Relaxed structures: amorphous Ge37As20S24Se19

A learned potential made each cell by melting and quenching, and DFT then relaxed it at 0 K.

A cell of the glass, with its volume free (20 As, 37 Ge, 24 S and 19 Se atoms), relaxed in r2SCAN+rVV10:
100
Lattice="13.7652 0 0 0 13.7652 0 0 0 13.7652" pbc="T T T"
S 12.552 0.116 0.208
Se 7.347 5.423 0.168
Ge 3.254 9.814 0.228
Ge 12.632 3.589 0.434
Ge 7.14 3.1 0.625
Ge 0.425 10.177 0.591
Se 8.248 12.441 0.777
Se 2.357 13.444 0.771
Ge 5.244 6.253 0.92
S 1.169 3.439 0.984
S 11.857 10.041 0.968
As 9.495 2.513 1.112
Se 5.279 11.073 1.494
Ge 7.447 9.631 1.597
Ge 9.567 0.195 2.025
Ge 11.888 13.216 2.227
S 9.483 6.955 2.28
S 12.582 4.826 2.398
S 6.032 7.814 2.417
As 1.822 4.965 2.537
As 5.703 2.682 2.605
Ge 4.241 4.669 2.551
Se 13.259 7.825 3.049
As 11.97 10.94 2.966
S 2.822 8.949 3.233
Ge 10.67 5.279 3.352
Ge 0.674 9.93 3.351
As 9.564 3.135 3.499
Ge 7.53 6.512 3.577
Ge 9.396 9.056 3.581
Ge 4.07 10.737 3.578
Ge 7.332 3.96 3.922
Se 2.634 12.66 4.073
S 8.737 13.715 4.114
S 12.482 0.53 4.157
As 1.11 3.676 4.577
Se 4.508 6.014 4.586
Ge 13.127 6.932 5.22
S 8.072 7.968 5.153
S 5.521 10.609 5.248
Ge 10.627 0.112 5.355
S 11.153 5.842 5.45
Se 3.039 2.537 5.508
Ge 0.743 9.886 5.925
As 1.298 5.653 6.044
Ge 4.596 4.215 6.144
As 6.816 3.171 6.175
S 10.71 2.054 6.472
As 2.692 12.863 6.475
S 10.713 11.963 6.567
S 12.848 8.604 6.728
S 2.605 8.998 6.901
Ge 3.967 10.772 6.873
Se 0.475 12 7.152
As 8.083 4.925 7.354
Se 6.18 8 7.692
Se 7.736 0.083 7.766
As 13.553 4.86 7.798
S 4.15 4.939 8.194
Ge 9.519 1.642 8.31
Ge 13.726 2.416 8.426
Ge 9.573 12.311 8.534
Ge 6.167 5.86 8.614
S 4.934 11.018 8.853
Se 9.039 3.732 9.222
Se 10.592 6.846 9.359
Ge 4.678 8.771 9.408
As 8.396 10.214 9.381
As 0.515 6.459 9.512
Se 2.317 2.352 9.577
Ge 0.473 11.079 9.772
As 10.737 0.266 9.886
Ge 6.654 0.033 10.226
S 6.065 2.346 10.226
Se 11.861 10.809 10.278
As 2.738 0.06 10.391
Ge 10.278 8.955 10.443
Se 12.379 3.24 10.473
Ge 2.243 9.315 10.639
Ge 12.289 5.71 10.66
S 6.434 5.838 10.829
As 0.42 13.32 10.977
Se 1.894 5.4 11.202
As 8.941 0.594 11.503
Ge 5.879 7.958 11.487
As 7.545 11.143 11.507
Ge 0.976 3.024 11.632
S 3.47 10.822 11.909
Se 0.308 8.755 12.307
Ge 5.947 2.275 12.406
As 9.557 12.181 12.5
S 9.801 8.338 12.559
Ge 3.462 0.657 12.719
Ge 7.685 9.08 12.83
S 12.361 5.889 12.912
S 5.616 0.077 12.957
Se 3.768 3.047 13.052
As 3.983 7.532 13.07
Ge 0.93 6.521 13.343
Ge 0.508 12.499 13.328

A cell of the glass, with its volume free (20 As, 37 Ge, 24 S and 19 Se atoms), relaxed in r2SCAN+rVV10:
100
Lattice="13.7238 0 0 0 13.7238 0 0 0 13.7238" pbc="T T T"
Ge 3.385 3.515 0.205
S 10.331 5.576 0.246
As 9.883 1.811 0.277
Ge 8.541 6.82 0.751
As 11.995 2.884 0.918
As 2.696 7.99 0.904
Ge 13.112 0.647 1.009
S 1.557 4.41 1.119
Ge 0.537 9.15 1.104
Se 9.585 9.185 1.081
Ge 2.467 12.168 1.316
S 5.133 3.04 1.514
S 12.808 7.492 1.717
S 5.74 9.879 1.656
Se 11.667 12.603 1.688
S 1.424 0.482 1.848
Ge 5.098 12.421 1.961
Ge 7.854 10.305 2.502
Se 8.25 12.551 2.656
Ge 11.184 8.527 2.798
S 8.582 4.021 2.853
As 1.394 10.551 2.852
Ge 10.895 3.41 3.092
Ge 7.887 6.312 3.272
Ge 13.026 11.625 3.373
Ge 4.67 2.797 3.721
S 6.362 1.299 4.103
S 10.121 6.997 4.102
Se 10.207 1.406 4.249
S 11.626 10.073 4.293
Ge 11.722 5.315 4.522
S 7.672 9.541 4.518
Ge 8.153 2.558 4.619
S 3.168 13.149 4.608
As 0.605 2.793 4.677
S 1.713 4.746 4.754
S 5.294 4.72 4.775
Ge 2.819 1.645 4.978
Ge 0.25 6.543 5.12
Ge 7.33 11.912 5.064
Se 13.165 13.084 5.258
S 1.559 10.061 5.976
Ge 1.564 12.299 5.981
S 9.466 12.088 6.141
S 10.543 4.675 6.338
Ge 5.501 3.616 6.76
Se 3.415 7.306 6.813
As 7.938 3.219 6.987
S 5.116 10.767 6.987
As 0.098 2.365 7.055
As 3.687 2.091 7.237
S 7.202 7.309 7.186
Ge 3.29 9.663 7.36
Ge 12.399 4.282 7.549
Se 13.506 6.353 7.552
Ge 4.451 13.109 7.614
Se 10.288 8.721 7.716
Ge 9.163 13.402 7.842
As 7.138 1.084 8.018
S 2.063 12.94 8.002
Se 11.207 0.795 8.134
Ge 1.927 3.716 8.208
Ge 5.263 6.975 8.186
Ge 8.325 8.189 8.94
As 0.314 9.21 9.033
Se 5.094 4.725 9.055
Se 12.901 11.338 9.119
Ge 10.914 10.157 9.47
As 2.478 10.232 9.585
S 1.808 1.862 9.829
Se 11.647 4.145 9.839
As 9.138 11.794 9.809
Ge 10.366 2.158 9.9
As 7.134 10.271 9.869
S 5.268 8.169 10.067
Se 4.767 13.165 10.105
As 7.884 2.021 10.182
Ge 7.317 4.465 10.36
Ge 4.144 1.78 10.484
As 8.805 6.477 10.724
As 3.077 8.118 10.676
Ge 13.428 8.648 11.383
Se 10.993 8.752 11.408
Ge 0.966 2.691 11.826
Se 0.02 6.285 11.9
Ge 10.881 0.909 11.962
Se 9.593 12.591 12.018
As 7.764 9.699 12.203
Se 13.275 0.397 12.266
S 3.71 5.126 12.383
As 7.137 7.27 12.407
Ge 9.463 3.917 12.543
As 1.985 11.551 12.627
Se 6.945 4.131 12.732
S 2.941 1.627 12.792
Ge 3.355 9.478 12.762
As 13.517 10.54 12.953
Ge 5.638 10.459 13.138
Ge 1.904 6.1 13.341
Se 5.661 12.805 13.301

A cell of the glass, with its volume free (20 As, 37 Ge, 24 S and 19 Se atoms), relaxed in r2SCAN+rVV10:
100
Lattice="13.7042 0 0 0 13.7042 0 0 0 13.7042" pbc="T T T"
As 10.098 2.914 0.016
S 5.053 5.491 0.385
Ge 0.876 10.82 0.47
S 3.056 0.803 0.563
As 10.067 0.548 0.829
S 0.745 8.552 0.759
S 8.121 10.713 1.595
Ge 3.915 12.592 1.631
As 7.748 0.792 1.775
Ge 0.412 4.237 1.818
Ge 6.436 9.311 2.002
S 7.927 4.341 2.24
Ge 9.354 6.477 2.391
Se 11.037 9.038 2.536
Se 1.67 11.616 2.548
Ge 5.731 5.399 2.609
Se 2.616 4.057 2.717
Se 12.83 6.081 2.772
Se 12.659 2.616 2.877
S 7.101 7.407 2.97
Ge 13.53 8.604 3.017
Ge 7.921 12.416 3.07
Ge 13.103 12.697 3.225
S 4.956 10.009 3.533
Se 4.173 13.549 3.986
As 10.205 12.607 4.136
As 0.408 1.163 4.164
S 9.558 2.109 4.238
Ge 8.496 4.092 4.406
Ge 5.849 11.909 4.368
Ge 10.387 10.194 4.499
Se 2.741 7.254 4.565
Ge 1.788 5.055 4.765
Se 9.792 5.927 4.938
Ge 12.875 4.902 5.032
S 8.412 9.344 5.054
Ge 6.405 1.599 5.381
S 6.573 3.949 5.517
Ge 13.477 11.549 5.528
S 1.693 10.396 5.887
Ge 10.58 1.694 6.237
Ge 1.508 8.19 6.339
Se 11.874 9.923 6.31
As 13.128 1.704 6.385
Se 9.61 13.12 6.465
S 13.23 6.922 6.56
S 6.256 11.828 6.624
Ge 4.382 2.09 6.946
As 2.967 4.191 6.854
Ge 7.827 10.038 7.126
As 13.364 13.174 7.436
S 2.663 0.824 7.548
Se 6.495 8.017 7.527
Ge 7.577 1.815 7.722
Ge 4.175 10.554 7.722
Se 9.574 3.16 7.827
S 2.569 8.063 8.291
S 10.296 7.662 8.373
Ge 11.218 12.196 8.4
As 1.138 3.801 8.535
As 4.585 5.319 8.467
Ge 13.462 5.884 8.615
As 5.676 3.116 8.844
Ge 3.224 12.727 8.812
Ge 9.748 9.837 8.938
Se 7.583 13.678 9.304
As 0.806 12.452 9.547
S 11.188 0.394 9.652
As 9.367 6.137 9.754
Ge 6.239 8.49 9.818
Ge 0.931 7.621 9.859
Ge 2.795 4.821 10.125
Se 4.73 10.225 10.136
Ge 11.637 5.303 10.295
S 12.1 3.12 10.376
Ge 9.312 0.626 10.829
Se 13.48 9.438 10.753
As 4.643 13.332 10.829
S 5.869 6.578 10.912
Se 8.161 9.534 10.878
As 0.974 0.789 10.973
Ge 5.086 2.033 10.96
S 2.217 6.605 11.368
As 8.815 2.92 11.617
Ge 9.735 7.74 11.717
Se 3.304 3.334 11.879
Ge 2.72 13.421 12.337
Ge 12.281 2.701 12.6
Se 12.307 6.042 12.561
Se 13.028 0.473 12.702
S 2.488 11.174 12.666
As 9.126 12.826 12.733
As 6.735 2.321 12.785
As 0.33 4.378 13.027
Ge 12.34 8.933 13.043
Ge 6.262 7.016 13.104
As 6.844 13.565 13.346
S 8.442 6.734 13.382
S 5.482 9.054 13.689
S 12.509 11.255 13.653

A cell of the glass, with its volume free (20 As, 37 Ge, 24 S and 19 Se atoms), relaxed in r2SCAN+rVV10:
100
Lattice="13.6641 0 0 0 13.6641 0 0 0 13.6641" pbc="T T T"
Se 9.812 1.373 0.177
As 5.212 2.798 0.326
S 8.38 5.367 0.334
Ge 1.289 5.695 0.438
Ge 1.312 10.331 0.532
Se 1.243 3.238 0.641
S 11.619 4.526 0.792
Ge 2.382 12.688 0.764
S 3.181 6.826 0.864
S 12.811 10.912 0.859
Ge 8.771 10.064 1.061
Se 6.553 8.754 1.399
As 4.671 12.984 1.614
S 13.662 6.943 1.764
Ge 1.826 8.286 2.036
S 0.813 0.026 2.144
Ge 9.688 4.548 2.113
Ge 10.657 8.799 2.252
S 7.959 11.767 2.305
Ge 4.217 1.634 2.368
Se 7.797 1.868 2.706
Ge 1.729 2.083 3.024
S 5.976 5.524 3.03
Ge 13.285 11.581 3.042
S 9.516 6.97 3.224
Ge 7.29 7.313 3.246
Ge 6.416 10.432 3.261
As 4.217 11.5 3.477
S 11.119 12.283 3.7
Se 11.434 2.682 3.922
As 5.903 1.806 4.2
As 2.694 8.463 4.357
Ge 10.181 10.19 4.43
Ge 9.21 2.433 4.538
S 1.568 4.936 4.605
Ge 6.238 4.179 4.858
As 12.414 7.018 4.905
Se 6.859 8.861 5.028
As 1.624 10.663 4.99
Ge 7.654 12.857 5.085
Se 3.066 1.072 5.549
S 8.368 4.284 5.548
Ge 1.113 6.98 5.485
Ge 12.789 1.461 5.701
Ge 4.212 12.65 5.699
Ge 0.161 3.763 5.964
S 9.053 0.788 6.107
Ge 11.023 12.846 6.142
As 11.606 8.973 6.151
S 9.098 11.265 6.224
Se 4.646 4.822 6.499
As 11.931 5.314 6.611
As 13.367 10.59 6.588
S 3.044 11.073 6.815
S 6.1 13.059 6.871
S 11.632 2.113 7.698
Ge 2.326 1.545 7.822
Ge 5.718 10.665 7.804
S 1.44 3.571 7.86
As 1.594 7.039 7.943
Se 7.426 6.884 8.162
Se 0.878 13.424 8.377
Ge 5.854 5.047 8.546
Ge 0.562 9.297 8.529
As 13.167 5.868 8.647
Se 7.352 3.252 8.9
Ge 12.515 0.708 9.174
Se 4.432 8.509 9.334
S 4.639 12.142 9.327
Se 4.091 1.787 9.377
S 10.323 8.885 9.447
Se 11.556 12.158 9.416
Ge 12.384 8.035 9.501
S 7.54 10.488 9.472
Ge 6.775 8.396 9.855
Se 8.742 0.488 10.273
As 4.242 5.39 10.434
Ge 3.688 10.498 10.49
As 1.273 10.767 10.477
As 2.728 3.325 10.579
Se 10.037 4.859 10.753
Ge 7.781 4.045 11.108
Se 12.604 1.975 11.185
Ge 6.484 11.982 11.245
Ge 10.338 12.769 11.385
Ge 9.618 8.858 11.581
S 7.614 7.747 11.818
Ge 13.11 7.788 11.835
Se 0.406 5.584 11.897
Ge 8.149 1.829 12.148
As 5.915 5.264 12.119
As 1.558 8.971 12.158
As 8.861 10.987 12.406
S 2.358 0.212 12.489
Se 4.821 10.508 12.539
Ge 3.072 2.353 12.829
As 11.796 0.444 12.855
S 6.153 1.011 12.894
Ge 10.34 5.567 12.976
As 11.114 7.876 13.242

A cell of the glass, with its volume free (20 As, 37 Ge, 24 S and 19 Se atoms), relaxed in r2SCAN+rVV10:
100
Lattice="13.6791 0 0 0 13.6791 0 0 0 13.6791" pbc="T T T"
As 11.191 9.986 0.26
Se 3.722 5.573 0.392
Se 10.823 13.343 0.829
As 4.375 9.345 0.928
Ge 5.409 7.064 1.148
Ge 12.919 0.538 1.194
Ge 8.064 4.465 1.256
Se 6.309 10.677 1.34
S 12.007 6.371 1.552
Se 3.044 2.12 1.794
S 9.766 3.013 2.036
Ge 2.13 4.755 2.148
S 0.787 12.878 2.173
Se 1.809 7.614 2.287
S 9.433 8.756 2.545
Ge 8.847 6.444 2.733
Se 13.001 2.342 2.777
Ge 2.585 9.977 2.754
Se 7.371 0.279 2.984
Ge 13.274 7.426 3.089
Ge 7.219 9.306 3.079
Ge 1.323 1.127 3.162
Ge 5.493 3.244 3.407
As 6.433 7.036 3.418
S 12.713 9.546 3.456
Ge 8.59 2.165 3.668
S 4.205 12.626 3.711
S 3.533 4.805 4.042
Ge 9.408 11.755 4.069
S 4.295 9.358 4.216
Ge 5.388 0.802 4.368
Ge 10.672 9.534 4.437
S 9.956 5.738 4.625
As 13.559 5.695 4.801
S 7.327 3.547 4.853
S 7.48 10.586 4.919
Ge 2.262 6.311 5.299
Se 1.855 0.99 5.447
As 12.043 13.522 5.478
As 10.148 1.369 5.589
Ge 2.993 12.523 5.584
As 1.497 10.51 5.738
Ge 10.617 7.478 5.858
Ge 3.195 8.612 6.005
Ge 7.403 8.235 6.154
S 6.184 0.173 6.423
As 9.851 12.754 6.363
Se 5.739 5.812 6.525
As 12.904 7.015 6.774
Se 0.334 2.902 7.516
Se 2.136 5.417 7.521
Ge 5.237 8.048 7.519
S 9.189 8.02 7.534
As 4.309 13.371 7.519
Ge 12.989 0.673 7.654
Ge 10.129 2.298 7.92
Se 11.814 10.471 8.034
Ge 0.503 10.822 7.982
Ge 12.764 4.923 8.206
Se 10.409 4.587 8.299
Ge 4.353 5.261 8.332
Se 4.631 11.099 8.288
S 8.037 2.021 8.547
S 0.852 12.985 8.689
S 11.31 0.841 9.129
Se 4.957 3.121 9.071
S 1.559 9.256 9.254
S 4.679 7.106 9.574
Se 8.118 12.067 9.641
Ge 2.956 1.841 9.885
Ge 11.691 9.407 10.181
Ge 5.846 11.765 10.201
Se 0.179 5.598 10.261
Ge 0.036 7.992 10.387
Ge 8.294 2.603 10.688
As 9.465 8.49 10.825
S 7.767 4.793 10.879
As 4.758 0.166 11.071
S 5.947 9.949 11.471
As 10.78 6.575 11.63
As 2.471 11.354 11.645
Se 10.327 2.804 11.876
S 2.865 2.982 11.941
Ge 9.051 12.061 11.871
As 12.335 10.991 12.015
Ge 11.243 13.375 12.033
Ge 6.766 1.247 12.06
Ge 5.488 4.891 12.091
As 3.89 9.33 12.113
Ge 9.235 4.899 12.686
As 0.774 8.012 12.728
S 0.087 1.178 12.889
As 9.003 9.752 12.894
S 6.739 6.793 13.07
As 3.716 12.96 13.135
As 0.755 10.465 13.211
S 7.628 13.234 13.225
Ge 2.284 1.322 13.278
Ge 12.051 7.732 13.435
Se 6.123 2.846 13.649

A cell of the glass, with its volume free (20 As, 37 Ge, 24 S and 19 Se atoms), relaxed in r2SCAN+rVV10:
100
Lattice="13.6919 0 0 0 13.6919 0 0 0 13.6919" pbc="T T T"
Ge 10.294 11.271 0.392
S 1.019 13.671 0.457
Se 5.44 12.797 0.752
Ge 3.749 9.238 1.055
Ge 0.19 9.379 1.138
Ge 6.016 2.97 1.196
Ge 7.651 13.474 1.153
As 0.673 6.907 1.435
Se 11.119 5.761 1.546
As 3.104 6.903 1.489
As 6.099 9.055 1.662
S 11.582 0.615 1.761
S 6.495 4.972 1.981
Ge 0.075 1.105 2.08
Se 11.806 10.1 2.097
Se 3.838 2.762 2.17
Ge 11.202 3.127 2.156
As 0.021 3.518 2.191
S 7.623 1.748 2.265
As 2.09 10.621 2.264
Ge 3.508 0.11 2.43
Se 8.706 11.83 2.479
Ge 6.168 11.305 2.835
Ge 11.269 7.632 3.462
Se 8.942 8.481 3.634
Ge 4.943 4.549 3.715
S 1.139 0.19 3.894
Ge 9.289 3.071 3.943
As 3.212 7.202 3.884
Ge 5.561 8.125 3.893
S 2.161 9.317 4.116
Se 4.507 13.195 4.638
As 7.543 6.795 4.669
Se 9.376 0.846 4.965
Se 6.252 2.584 5.059
Ge 13.378 9.006 5.088
S 11.204 5.915 5.298
Se 5.225 9.948 5.423
S 12.044 12.234 5.402
Ge 13.598 6.172 5.54
Ge 1.024 1.634 5.619
Se 12.641 2.717 5.582
S 2.691 3.089 5.697
Ge 4.301 1.454 5.944
Ge 11.453 0.617 6.02
Ge 0.393 11.419 6.135
S 11.297 9.008 6.59
S 8.453 11.43 6.564
As 8.154 7.672 6.88
Ge 6.966 9.795 6.995
Se 9.064 4.122 7.051
Se 5.269 5.435 7.084
Se 2.91 7.327 7.065
Ge 6.755 3.614 7.162
S 1.209 0.305 7.391
Ge 0.753 8.441 7.442
Ge 10.946 6.825 7.52
Ge 10.128 10.518 7.725
S 13.353 6.394 7.881
Se 3.554 10.982 8.113
As 4.766 0.672 8.239
S 11.344 0.686 8.263
Ge 6.692 6.672 8.601
S 13.522 11.086 8.718
Ge 11.446 12.23 8.875
Ge 2.492 1.329 9.007
Ge 5.668 10.152 9.097
As 6.044 2.539 9.243
Ge 9.15 3.856 9.434
Ge 3.304 7.107 9.393
S 9.339 9.154 9.352
As 8.261 1.544 9.678
Ge 1.929 11.56 9.756
As 1.542 3.459 9.98
As 11.438 4.508 10.226
S 7.609 5.351 10.206
As 3.624 4.801 10.257
As 5.448 8 10.275
S 1.47 7.958 10.41
S 6.736 11.592 10.482
S 2.098 13.555 10.708
Ge 8.788 10.663 10.903
S 10.399 12.267 10.85
S 12.252 1.037 11.543
Se 10.875 6.439 11.489
Ge 1.878 9.854 11.519
Ge 8.123 2.005 12.108
Ge 11.768 3.078 12.195
As 2.096 2.777 12.353
Se 5.82 2.571 12.591
As 3.014 5.107 12.636
S 3.812 10.014 12.602
Se 13.5 10.148 12.592
As 0.652 6.093 12.776
Se 8.947 9.486 12.936
S 8.709 13.65 12.925
Ge 0.084 3.798 13.418
As 9.503 5.794 13.438
Ge 12.449 13.213 13.373
As 9.75 3.327 13.573
